Relaxed structures from a DFT study of these cases:
- an O vacancy with added H and F near the interface of amorphous HfO2 on amorphous In3GaZn2O8
- an O vacancy near the interface of amorphous HfO2 on amorphous In3GaZn2O8

They can include metastable forms and reference structures, such as a clean host or a free molecule. Learned potentials proposed many of the starting structures, and made any amorphous part.

A periodic cell (FGa10HHf40In30O159Zn20, charge +2), relaxed in r2SCAN:
261
Lattice="11 0 0 0 11 0 0 0 26.6804" pbc="T T T"
O 4.329 5.729 0.336
In 1.724 9.252 0.281
O 5.076 10.993 0.522
O 3.469 8.248 0.737
Ga 0.836 4.077 0.75
O 10.509 5.386 0.906
In 9.628 1.821 0.954
Zn 5.054 1.869 1.063
O 0.406 7.774 1.137
O 6.98 5.29 1.432
Zn 6.905 7.386 1.434
O 7.429 9.631 1.484
O 8.855 7.327 1.598
In 9.623 9.377 1.803
O 0.566 2.609 1.912
O 0.707 10.194 1.929
In 1.86 0.945 2.018
O 1.929 5.024 2.02
In 4.854 9.488 1.965
In 3.651 6.484 2.12
Zn 7.218 0.405 2.244
In 8.869 5.249 2.315
O 3.551 2.16 2.388
Ga 0.728 6.445 2.414
O 9.234 0.393 2.482
O 6.38 2.245 2.525
Zn 5.909 4.1 2.461
O 9.115 3.186 2.741
O 5.38 7.591 2.773
O 3.134 10.402 2.955
Zn 3.006 3.771 3.313
O 2.115 7.31 3.319
O 4.578 4.995 3.486
O 5.803 10.684 3.535
O 10.511 5.865 3.669
In 1.565 9.227 3.739
Zn 4.297 0.883 3.764
Zn 7.745 2.389 3.94
In 10.96 3.411 3.948
O 10.283 9.066 3.903
O 0.685 1.283 4.223
O 7.885 5.611 4.218
In 9.966 0.112 4.51
In 5.772 6.554 4.652
In 9.244 7.352 4.66
O 8.024 0.661 4.941
O 1.841 3.82 4.852
O 7.284 8.058 4.921
In 6.654 9.922 5.308
O 3.519 1.39 5.405
O 7.035 3.062 5.639
O 9.763 3.622 5.627
O 3.862 6.863 5.735
Ga 8.063 4.622 5.816
O 1.879 9.181 5.808
In 1.55 1.383 6.159
In 2.61 5.223 6.2
O 6.29 5.447 6.336
O 4.748 9.707 6.336
O 10.73 0.075 6.508
O 9.892 7.961 6.542
Ga 3.406 8.428 6.555
Ga 4.245 0.434 6.796
Zn 5.466 3.555 6.799
In 7.629 1.422 6.926
Zn 0.315 9.195 6.946
O 7.473 10.346 7.198
O 5.565 1.547 7.381
O 8.781 5.329 7.41
O 0.961 5.537 7.382
O 3.792 4.151 7.483
In 10.514 3.984 7.641
O 2.721 0.432 7.812
O 0.828 2.316 7.919
Ga 9.103 7.076 7.897
O 9.061 2.3 8.089
Zn 6.442 5.997 8.135
O 2.976 8.113 8.379
In 10.325 0.566 8.533
O 7.512 7.549 8.734
O 6.354 4.029 8.769
Zn 1.31 6.593 8.937
O 0.545 9.734 8.871
In 7.03 9.665 9.066
Zn 2.111 2.065 9.34
O 10.342 7.002 9.267
Zn 5.401 1.27 9.358
In 2.654 10.008 9.372
In 4.367 4.416 9.519
O 4.888 10.361 9.589
O 7.261 1.141 9.697
O 9.085 9.983 9.709
In 8.006 3.302 9.759
O 10.023 4.22 9.791
O 5.312 6.375 9.77
O 3.999 2.42 9.873
O 2.654 5.561 10.084
Ga 10.527 8.746 10.24
In 3.636 7.395 10.389
O 10.404 1.176 10.505
O 1.315 7.779 10.676
O 2.314 0.49 10.765
Ga 9.761 5.878 10.775
In 6.981 7.058 11.016
O 1.638 2.972 11.143
O 6.614 9.104 11.099
In 8.505 0.5 11.218
O 7.968 5.222 11.151
O 9.142 7.621 11.355
In 10.596 2.994 11.592
O 3.499 9.072 11.578
Ga 5.103 10.082 11.557
Zn 0.723 0.33 11.782
O 8.47 2.647 11.803
In 3.574 1.939 11.886
In 1.996 4.834 11.98
O 10.918 9.589 12.031
O 4.043 4.078 12.109
O 5.448 0.85 12.236
O 10.838 5.184 12.17
O 5.563 6.777 12.596
In 1.552 8.257 12.7
Zn 8.093 4.245 12.86
O 8.099 10.624 13.013
O 10.915 1.46 13.147
In 9.28 8.74 13.123
Ga 4.567 5.408 13.222
O 2.756 6.45 13.242
O 2.86 1.153 13.704
F 6.294 4.11 13.725
O 5.24 9.815 13.678
O 10.88 7.433 13.817
O 1.261 3.93 13.92
Zn 5.949 8.015 14.024
Hf 6.455 0.326 14.141
O 7.831 7.852 14.205
O 9.119 4.632 14.408
Hf 10.997 5.541 14.39
Zn 3.419 10.354 14.373
H 4.221 1.887 14.453
O 2.304 8.752 14.63
Zn 9.846 0.719 14.706
Hf 1.224 2.064 14.696
O 5.071 1.937 14.976
O 4.351 5.318 15.059
O 8.138 0.401 15.37
Hf 3.137 7.045 15.439
O 0.549 10.977 15.384
O 10.455 2.484 15.623
Zn 8.33 6.742 15.617
O 4.927 8.001 15.695
Hf 5.781 3.98 15.814
O 1.502 5.897 15.857
O 7.424 2.776 16.245
O 10.009 5.932 16.249
O 5.904 10.863 16.179
O 2.492 2.386 16.262
O 3.133 10.701 16.305
Hf 9.211 3.852 16.431
O 6.923 5.482 16.375
Hf 1.349 9.758 16.723
Hf 4.326 1.152 16.983
O 7.632 7.943 17.094
Hf 5.822 8.978 17.22
Hf 7.783 0.903 17.293
O 4.737 3.364 17.336
O 2.493 7.876 17.288
O 10.792 8.298 17.369
O 0.107 4.117 17.6
Hf 0.629 6.418 17.668
O 9.492 10.704 17.658
Hf 1.968 3.329 17.934
O 9.209 2.12 18.194
O 8.584 4.67 18.19
O 5.971 1.299 18.363
Hf 7.072 6.071 18.375
O 5.301 7.463 18.447
Hf 9.045 8.83 18.356
O 4.494 10.008 18.499
O 7.236 10.059 18.522
O 1.286 10.699 18.486
O 3.359 1.912 18.707
O 2.176 5.191 18.715
O 0.875 2.148 19.139
Hf 10.464 0.589 19.25
O 5.932 4.874 19.332
Hf 10.012 3.705 19.44
Hf 3.606 8.207 19.42
Hf 5.255 3.039 19.487
O 10.664 5.894 19.495
O 8.341 7.217 19.517
O 1.489 7.749 19.749
O 10.01 9.518 20.003
Hf 2.489 0.711 20.141
Hf 5.914 10.752 20.064
O 6.828 2.488 20.537
Hf 1.519 5.804 20.649
O 9.794 1.97 20.691
O 8.67 4.538 20.707
O 3.621 6.611 20.653
O 4.515 1.067 20.754
O 2.706 9.746 20.752
O 5.064 9.079 20.896
O 0.615 0.213 21.019
O 0.45 4.019 21.038
O 4.265 3.715 21.145
Hf 9.291 6.361 21.168
Hf 0.695 9.095 21.215
O 7.342 10.678 21.404
O 2.278 1.956 21.747
O 0.102 6.999 21.882
Hf 7.51 3.514 22.043
Hf 0.28 2.167 22.107
O 8.034 7.622 22.115
Hf 4.391 5.517 22.225
O 6.402 5.216 22.399
O 2.255 5.653 22.532
Hf 3.903 9.15 22.62
Hf 4.149 2.174 22.675
Hf 8.206 9.538 22.692
O 1.963 8.579 22.831
O 10.221 9.407 22.807
O 4.185 0.05 23.129
O 8.845 5.345 23.079
O 6.197 2.375 23.267
O 8.93 2.606 23.284
O 4.804 7.381 23.273
O 4.034 4.072 23.626
O 0.591 0.686 23.735
O 0.453 3.269 23.825
Hf 7.254 6.592 23.823
Hf 1.354 6.877 23.841
O 7.265 8.652 24.282
O 8.619 10.921 24.273
O 3.222 1.856 24.579
Hf 9.737 4.207 24.562
Hf 7.526 1.701 24.695
Hf 10.512 10.25 24.711
O 6.134 0.191 24.93
O 10.93 5.916 24.902
O 3.751 9.201 24.865
O 5.754 5.798 25.012
O 2.804 6.304 25.052
Hf 4.127 0.125 25.276
Hf 1.18 1.893 25.282
O 0.591 8.503 25.252
O 8.046 3.51 25.491
O 8.41 6.261 25.497
Hf 3.86 4.304 25.602
Hf 4.482 7.379 25.61
Hf 7.277 9.885 26.091
O 10.851 0.558 26.221
O 10.6 3.113 26.198
O 9.29 9.143 26.226
O 5.303 3.137 26.34
O 2.167 3.514 26.292
Zn 6.756 4.677 26.308
Hf 10.034 7.114 26.359
O 2.388 0.308 26.518
O 6.036 8.284 26.575
O 7.92 0.96 26.662

A periodic cell (FGa10HHf40In30O159Zn20, charge +2), relaxed in r2SCAN:
261
Lattice="11 0 0 0 11 0 0 0 26.6804" pbc="T T T"
O 4.342 5.749 0.316
In 1.724 9.262 0.278
O 5.096 10.999 0.5
Ga 0.826 4.093 0.748
O 3.48 8.267 0.718
O 10.493 5.397 0.891
In 9.621 1.832 0.959
Zn 5.079 1.869 1.08
O 0.402 7.789 1.128
O 7.005 5.296 1.411
Zn 6.901 7.384 1.414
O 7.405 9.666 1.477
O 8.847 7.345 1.571
In 9.608 9.389 1.795
O 0.58 2.618 1.911
O 0.695 10.218 1.908
In 1.875 0.96 1.993
O 1.937 5.063 1.975
In 4.867 9.507 1.964
In 3.659 6.505 2.11
Zn 7.216 0.405 2.317
In 8.882 5.26 2.328
O 3.574 2.156 2.407
Zn 5.931 4.11 2.443
Ga 0.734 6.464 2.41
O 9.227 0.402 2.479
O 6.426 2.262 2.507
O 9.14 3.195 2.755
O 5.39 7.605 2.752
O 3.129 10.41 2.92
Zn 3.025 3.799 3.271
O 2.119 7.344 3.297
O 4.604 5.012 3.453
O 5.776 10.699 3.557
O 10.506 5.91 3.657
In 1.539 9.253 3.704
Zn 4.242 0.862 3.819
O 10.264 9.076 3.887
Zn 7.758 2.428 3.956
In 10.989 3.378 3.974
O 7.89 5.606 4.23
O 0.686 1.264 4.255
In 9.944 0.112 4.509
In 5.777 6.562 4.648
In 9.241 7.363 4.665
O 1.852 3.93 4.768
O 8.004 0.672 4.937
O 7.287 8.077 4.883
In 6.641 9.924 5.325
O 3.485 1.326 5.479
O 9.788 3.633 5.639
O 7.051 3.081 5.661
O 3.839 6.888 5.658
Ga 8.091 4.636 5.845
O 1.867 9.302 5.761
In 1.533 1.141 6.218
In 2.595 5.254 6.181
O 4.754 9.687 6.348
O 6.317 5.492 6.353
O 10.665 0.007 6.512
Ga 3.366 8.442 6.508
O 9.921 7.901 6.552
Zn 5.49 3.572 6.8
Ga 4.251 0.394 6.878
In 7.623 1.416 6.938
Zn 0.333 9.143 6.964
O 7.47 10.341 7.213
O 5.561 1.552 7.401
O 3.811 4.181 7.437
O 8.816 5.282 7.456
O 1.03 5.481 7.488
In 10.573 3.94 7.659
O 2.745 0.294 7.915
O 0.841 2.217 7.924
Ga 9.17 7.017 7.934
O 9.067 2.29 8.085
Zn 6.412 6.032 8.16
O 2.864 8.049 8.248
In 10.299 0.538 8.54
O 6.344 4.057 8.773
O 7.562 7.521 8.758
O 0.507 9.724 8.863
Zn 1.51 6.667 8.97
In 7.027 9.629 9.082
Zn 2.159 1.891 9.318
O 10.434 6.977 9.289
Zn 5.402 1.279 9.386
In 4.328 4.441 9.45
In 2.661 9.745 9.496
O 4.976 10.347 9.619
O 7.263 1.188 9.727
O 9.049 9.982 9.737
In 8.002 3.308 9.751
O 10.028 4.192 9.803
O 5.3 6.399 9.832
O 3.999 2.44 9.899
Ga 10.521 8.743 10.221
O 2.706 5.559 10.253
O 10.397 1.161 10.501
O 2.336 0.389 10.75
O 1.409 7.937 10.674
Ga 9.816 5.852 10.775
In 7.03 7.022 10.995
In 3.799 7.137 11.117
In 8.502 0.516 11.242
O 1.65 2.885 11.18
O 7.998 5.202 11.193
O 6.67 9.057 11.183
O 9.172 7.592 11.329
In 10.599 2.975 11.572
O 3.576 9.096 11.642
Ga 5.168 10.084 11.565
Zn 0.731 0.317 11.758
O 8.471 2.646 11.813
In 3.55 1.849 11.896
O 10.85 9.604 12.023
In 2.053 4.698 12.1
O 10.892 5.172 12.172
O 5.456 0.849 12.276
O 4.06 3.931 12.328
O 5.471 6.664 12.602
In 1.413 8.258 12.738
Zn 8.103 4.205 12.89
O 10.84 1.404 13.118
In 9.199 8.761 13.068
O 8.107 10.681 13.077
O 2.73 6.477 13.175
Ga 4.803 5.147 13.411
O 2.763 1.062 13.684
O 5.251 9.799 13.704
O 10.775 7.437 13.831
O 1.236 3.868 13.974
F 6.371 4.131 13.968
Zn 5.906 7.988 14.011
O 7.776 7.8 14.117
Hf 6.394 0.351 14.189
Zn 3.382 10.309 14.325
O 9.167 4.598 14.396
Hf 0.001 5.53 14.366
H 4.255 2.101 14.542
Zn 9.742 0.647 14.646
O 2.263 8.715 14.613
Hf 1.12 1.966 14.677
O 5.059 1.985 15.089
O 4.368 5.297 15.184
O 8.055 0.451 15.427
Hf 3.13 7.04 15.429
O 0.438 10.876 15.36
Zn 8.421 6.807 15.546
O 10.346 2.406 15.603
O 4.926 7.976 15.702
O 1.513 5.881 15.811
O 10.034 5.939 16.221
O 5.824 10.833 16.184
O 2.294 2.105 16.298
Hf 5.737 4.06 16.253
O 7.055 5.571 16.278
O 3.093 10.563 16.287
O 7.366 2.829 16.386
Hf 9.211 3.857 16.407
Hf 1.282 9.733 16.73
Hf 4.201 1.053 16.972
O 7.656 7.963 17.08
Hf 5.814 8.973 17.215
Hf 7.758 0.941 17.343
O 4.225 3.292 17.317
O 2.474 7.825 17.285
O 10.778 8.272 17.392
O 0.135 4.098 17.546
Hf 0.641 6.371 17.637
O 9.477 10.725 17.68
Hf 2.024 3.271 17.892
O 9.202 2.137 18.223
O 8.661 4.734 18.168
Hf 7.161 6.12 18.25
O 5.897 1.315 18.339
O 5.912 4.589 18.416
Hf 9.056 8.855 18.371
O 5.353 7.441 18.472
O 4.477 9.971 18.493
O 7.21 10.077 18.523
O 1.248 10.69 18.5
O 3.306 1.77 18.741
O 2.16 5.167 18.71
O 0.869 2.175 19.163
Hf 10.461 0.616 19.26
Hf 5.146 2.994 19.434
Hf 10.052 3.724 19.422
Hf 3.61 8.189 19.425
O 10.691 5.898 19.487
O 8.36 7.234 19.505
O 1.519 7.752 19.78
O 9.997 9.526 20.029
Hf 5.882 10.724 20.063
Hf 2.455 0.696 20.207
O 6.782 2.68 20.454
Hf 1.534 5.792 20.631
O 3.661 6.586 20.635
O 9.777 1.998 20.7
O 8.663 4.573 20.657
O 4.536 1.096 20.768
O 2.709 9.743 20.77
O 5.057 9.072 20.905
O 0.59 0.223 21.049
O 4.271 3.8 21.074
O 0.428 4.042 21.065
Hf 9.303 6.375 21.151
Hf 0.687 9.09 21.226
O 7.328 10.716 21.381
O 2.275 1.991 21.768
O 0.106 7.011 21.879
Hf 7.527 3.561 22.021
Hf 0.252 2.193 22.125
O 8.047 7.642 22.096
O 6.399 5.262 22.32
Hf 4.378 5.558 22.267
O 2.253 5.674 22.525
Hf 3.892 9.174 22.637
Hf 4.155 2.195 22.667
Hf 8.214 9.563 22.662
O 1.959 8.598 22.847
O 10.226 9.408 22.813
O 4.172 0.078 23.12
O 8.826 5.343 23.053
O 6.214 2.4 23.216
O 8.964 2.623 23.262
O 4.809 7.412 23.269
O 4.039 4.072 23.614
O 0.589 0.706 23.738
O 0.463 3.295 23.837
Hf 7.254 6.625 23.801
Hf 1.343 6.89 23.839
O 7.27 8.685 24.249
O 8.628 10.943 24.237
O 3.234 1.88 24.578
Hf 9.736 4.226 24.557
Hf 7.542 1.715 24.661
Hf 10.508 10.265 24.712
O 6.136 0.222 24.901
O 10.922 5.932 24.897
O 3.76 9.225 24.858
O 5.748 5.801 24.968
O 2.81 6.314 25.03
Hf 4.132 0.151 25.274
Hf 1.178 1.909 25.284
O 0.585 8.516 25.251
O 8.028 3.535 25.447
O 8.405 6.289 25.464
Hf 3.855 4.312 25.599
Hf 4.486 7.394 25.605
Hf 7.269 9.92 26.085
O 10.857 0.571 26.221
O 10.585 3.123 26.198
O 9.277 9.169 26.217
O 2.161 3.529 26.29
Zn 6.748 4.692 26.289
O 5.29 3.155 26.356
Hf 10.023 7.132 26.358
O 2.395 0.326 26.513
O 6.059 8.285 26.541
O 7.939 0.981 26.615

A periodic cell (FGa10HHf40In30O159Zn20, charge +2), relaxed in r2SCAN:
261
Lattice="11 0 0 0 11 0 0 0 26.6804" pbc="T T T"
O 4.33 5.718 0.341
In 1.72 9.243 0.281
O 5.065 10.988 0.526
Ga 0.835 4.071 0.749
O 3.465 8.241 0.743
O 10.508 5.382 0.912
In 9.623 1.819 0.953
Zn 5.049 1.865 1.062
O 0.401 7.771 1.139
O 6.976 5.288 1.439
Zn 6.903 7.383 1.434
O 7.423 9.624 1.485
O 8.853 7.325 1.603
In 9.622 9.375 1.803
O 0.564 2.605 1.914
O 0.708 10.19 1.933
In 1.86 0.94 2.016
O 1.927 5.02 2.019
In 4.853 9.485 1.97
In 3.65 6.48 2.123
Zn 7.214 0.402 2.235
In 8.867 5.249 2.319
O 3.549 2.155 2.391
Ga 0.725 6.44 2.414
O 9.231 0.39 2.482
O 6.375 2.244 2.523
Zn 5.902 4.099 2.467
O 9.114 3.185 2.744
O 5.379 7.588 2.776
O 3.134 10.399 2.962
Zn 3.003 3.768 3.312
O 2.112 7.303 3.326
O 4.573 4.995 3.495
O 5.804 10.684 3.54
O 10.511 5.866 3.674
In 1.567 9.222 3.745
Zn 4.296 0.88 3.768
Zn 7.742 2.387 3.934
In 10.958 3.412 3.947
O 10.286 9.068 3.905
O 0.685 1.288 4.226
O 7.888 5.622 4.22
In 9.97 0.113 4.509
In 5.776 6.562 4.653
In 9.248 7.358 4.664
O 8.03 0.667 4.942
O 1.839 3.821 4.853
O 7.288 8.066 4.933
In 6.658 9.931 5.316
O 3.52 1.391 5.411
O 7.04 3.073 5.632
O 9.769 3.634 5.632
O 3.868 6.877 5.739
Ga 8.071 4.632 5.815
O 1.888 9.188 5.816
In 1.553 1.395 6.161
In 2.609 5.239 6.184
O 6.297 5.457 6.337
O 4.755 9.718 6.353
O 10.736 0.085 6.511
O 9.902 7.98 6.543
Ga 3.413 8.437 6.569
Ga 4.25 0.445 6.805
Zn 5.472 3.568 6.788
In 7.636 1.438 6.921
Zn 0.328 9.209 6.957
O 7.48 10.364 7.205
O 5.572 1.561 7.381
O 8.789 5.351 7.407
O 0.976 5.55 7.39
O 3.793 4.16 7.461
In 10.523 4.002 7.641
O 2.731 0.449 7.832
O 0.832 2.329 7.921
Ga 9.116 7.097 7.898
O 9.063 2.316 8.088
Zn 6.464 6.017 8.131
O 2.985 8.121 8.395
In 10.324 0.581 8.531
O 7.525 7.572 8.74
O 6.364 4.046 8.763
Zn 1.338 6.615 8.94
O 0.563 9.755 8.884
In 7.042 9.686 9.076
Zn 2.126 2.08 9.331
O 10.36 7.019 9.263
Zn 5.412 1.287 9.357
In 2.675 10.017 9.391
In 4.372 4.447 9.483
O 4.91 10.375 9.602
O 7.269 1.163 9.715
O 9.097 10.005 9.709
In 8.013 3.317 9.761
O 10.029 4.237 9.789
O 5.324 6.402 9.756
O 4.012 2.453 9.854
O 2.671 5.571 10.103
Ga 10.537 8.759 10.238
In 3.653 7.4 10.428
O 10.408 1.199 10.498
O 1.329 7.784 10.686
O 2.35 0.512 10.79
Ga 9.769 5.896 10.767
In 6.985 7.086 11.017
O 1.655 2.985 11.149
O 7.97 5.247 11.145
O 6.653 9.149 11.135
In 8.509 0.514 11.234
O 9.148 7.64 11.341
In 10.611 3.013 11.59
O 3.506 9.096 11.584
Ga 5.116 10.111 11.575
Zn 0.723 0.33 11.737
O 8.491 2.671 11.81
In 3.604 1.98 11.867
In 1.996 4.845 12.002
O 10.925 9.598 12.022
O 4.031 4.088 12.143
O 5.439 0.886 12.241
O 10.841 5.208 12.165
O 5.504 6.814 12.556
In 1.538 8.263 12.711
Zn 8.1 4.272 12.852
O 10.949 1.447 13.126
In 9.268 8.753 13.112
O 8.215 10.711 13.087
Ga 4.589 5.412 13.241
O 2.734 6.454 13.274
F 6.295 4.166 13.711
O 5.259 9.845 13.653
O 2.902 1.183 13.762
O 10.857 7.458 13.82
O 1.187 3.921 13.937
Zn 5.94 8.035 14.003
Hf 6.39 0.423 14.229
O 7.811 7.818 14.152
H 3.636 1.605 14.284
O 9.105 4.665 14.408
Hf 10.974 5.565 14.398
Zn 3.531 10.187 14.498
Zn 9.745 0.625 14.575
O 2.256 8.734 14.66
Hf 1.063 2.077 14.768
O 5.137 1.951 15.047
O 4.356 5.325 15.075
O 8.072 0.437 15.417
O 0.462 10.967 15.376
Hf 3.117 7.014 15.454
O 10.324 2.46 15.611
Zn 8.293 6.733 15.592
O 4.888 8.034 15.66
Hf 5.745 3.909 15.802
O 1.479 5.886 15.867
O 2.43 2.392 16.243
O 5.814 10.79 16.158
O 7.421 2.794 16.33
O 9.989 5.955 16.26
O 3.078 10.728 16.311
Hf 9.162 3.902 16.447
O 6.959 5.419 16.361
Hf 1.299 9.756 16.712
Hf 4.324 1.192 16.915
O 7.614 7.928 17.081
Hf 5.804 8.953 17.225
Hf 7.788 0.928 17.34
O 4.667 3.402 17.347
O 2.471 7.867 17.294
O 10.774 8.297 17.376
O 0.096 4.098 17.586
Hf 0.614 6.415 17.682
O 9.479 10.693 17.676
Hf 1.974 3.325 17.94
O 9.207 2.102 18.244
O 8.588 4.664 18.228
O 5.938 1.288 18.33
Hf 7.053 6.045 18.356
O 5.27 7.405 18.415
Hf 9.021 8.818 18.36
O 4.481 9.942 18.517
O 7.213 10.046 18.515
O 1.264 10.686 18.482
O 3.346 1.889 18.685
O 2.159 5.19 18.717
O 0.868 2.138 19.14
Hf 10.457 0.571 19.265
O 5.94 4.841 19.335
Hf 3.585 8.174 19.407
Hf 5.236 3.016 19.484
Hf 10.025 3.687 19.452
O 10.655 5.877 19.503
O 8.317 7.196 19.509
O 1.472 7.73 19.747
O 9.994 9.493 20.01
Hf 2.484 0.688 20.122
Hf 5.889 10.715 20.061
O 6.819 2.459 20.525
O 4.505 1.047 20.741
O 9.8 1.954 20.716
O 8.688 4.511 20.734
Hf 1.51 5.789 20.66
O 3.608 6.587 20.658
O 2.698 9.722 20.744
O 5.059 9.046 20.905
O 0.615 0.19 21.021
O 0.467 4 21.04
O 4.261 3.696 21.147
Hf 9.274 6.351 21.165
Hf 0.685 9.077 21.217
O 7.328 10.656 21.392
O 2.28 1.931 21.735
O 0.088 6.982 21.885
Hf 7.492 3.49 22.031
Hf 0.292 2.149 22.11
O 8.019 7.615 22.113
Hf 4.385 5.501 22.229
O 6.397 5.2 22.396
O 2.247 5.641 22.544
Hf 3.894 9.132 22.616
Hf 4.141 2.153 22.673
Hf 8.195 9.53 22.689
O 1.953 8.563 22.831
O 10.211 9.397 22.81
O 4.183 0.031 23.126
O 8.84 5.351 23.091
O 6.184 2.357 23.266
O 8.904 2.602 23.295
O 4.794 7.365 23.279
O 4.024 4.055 23.628
O 0.589 0.673 23.738
O 0.441 3.254 23.826
Hf 7.247 6.583 23.823
Hf 1.346 6.865 23.849
O 7.259 8.643 24.282
O 8.607 10.916 24.275
O 3.212 1.836 24.573
Hf 9.725 4.196 24.561
Hf 7.511 1.698 24.703
Hf 10.502 10.241 24.711
O 6.125 0.18 24.934
O 10.921 5.905 24.909
O 3.738 9.188 24.868
O 5.745 5.785 25.011
O 2.796 6.293 25.063
Hf 4.119 0.11 25.275
Hf 1.173 1.883 25.286
O 0.582 8.495 25.254
O 8.045 3.501 25.509
O 8.396 6.259 25.508
Hf 3.859 4.296 25.603
Hf 4.476 7.368 25.612
Hf 7.272 9.876 26.09
O 10.842 0.551 26.222
O 10.598 3.109 26.202
O 9.284 9.137 26.228
O 5.303 3.124 26.332
O 2.168 3.501 26.294
Zn 6.754 4.676 26.313
Hf 10.027 7.106 26.362
O 2.38 0.3 26.52
O 6.031 8.276 26.575
O 7.911 0.951 26.669
